Relaxed structures from a DFT study of gaseous GeEt3; name: triethylgermanium

They can include metastable forms and fragments. An ion may have rearranged or come apart. Learned potentials proposed many of the starting structures.

The neutral form of GeEt3 (6 C, 1 Ge and 15 H atoms, doublet), relaxed in ωB97X-D3(BJ):
22
pbc="F F F"
Ge -0.363 -0.562 -0.635
C -1.505 -1.937 1.705
C -1.709 -0.722 0.799
H -2.268 -1.99 2.5
H -1.557 -2.878 1.133
H -0.519 -1.911 2.197
H -2.71 -0.74 0.336
H -1.66 0.213 1.386
C 0.539 1.518 -2.516
C -0.583 1.183 -1.531
H 0.39 2.502 -2.989
H 0.603 0.769 -3.322
H 1.521 1.54 -2.015
H -1.563 1.194 -2.034
H -0.639 1.944 -0.732
C 1.664 0.468 1.188
C 1.441 -0.652 0.164
H 0.935 0.411 2.013
H 2.671 0.42 1.635
H 1.556 1.464 0.727
H 1.569 -1.64 0.634
H 2.187 -0.594 -0.645

The cation of GeEt3 (6 C, 1 Ge and 15 H atoms, charge +1, singlet), relaxed in ωB97X-D3(BJ):
22
pbc="F F F"
Ge 0.002 -0.001 -0.003
C 0.171 2.91 -0.188
C -0.56 1.681 -0.736
H 0.03 3.018 0.898
H 1.253 2.864 -0.386
H -0.212 3.824 -0.664
H -0.452 1.584 -1.833
H -1.652 1.734 -0.571
C 1.758 -1.45 1.829
C 1.393 -0.053 1.317
H 2.56 -1.383 2.577
H 0.899 -1.946 2.307
H 2.117 -2.101 1.017
H 2.259 0.467 0.865
H 1.063 0.619 2.13
C -1.932 -1.46 -1.637
C -0.831 -1.628 -0.585
H -2.761 -0.84 -1.263
H -2.349 -2.44 -1.91
H -1.548 -0.995 -2.558
H -0.009 -2.279 -0.938
H -1.199 -2.125 0.332

The anion of GeEt3 (6 C, 1 Ge and 15 H atoms, charge -1, singlet), relaxed in ωB97X-D3(BJ):
22
pbc="F F F"
Ge -0.189 -0.675 -0.499
C -1.757 -1.257 1.991
C -1.427 -0.115 1.026
H -2.443 -0.965 2.811
H -2.224 -2.101 1.452
H -0.841 -1.655 2.462
H -2.361 0.28 0.585
H -0.958 0.725 1.576
C -1.176 1.637 -2.135
C 0.022 1.196 -1.292
H -1.061 2.644 -2.585
H -2.101 1.657 -1.53
H -1.358 0.925 -2.96
H 0.194 1.916 -0.467
H 0.938 1.206 -1.914
C 2.791 -0.886 -0.23
C 1.532 -0.629 0.6
H 2.908 -0.124 -1.021
H 3.727 -0.882 0.365
H 2.729 -1.862 -0.743
H 1.604 0.353 1.109
H 1.45 -1.391 1.398
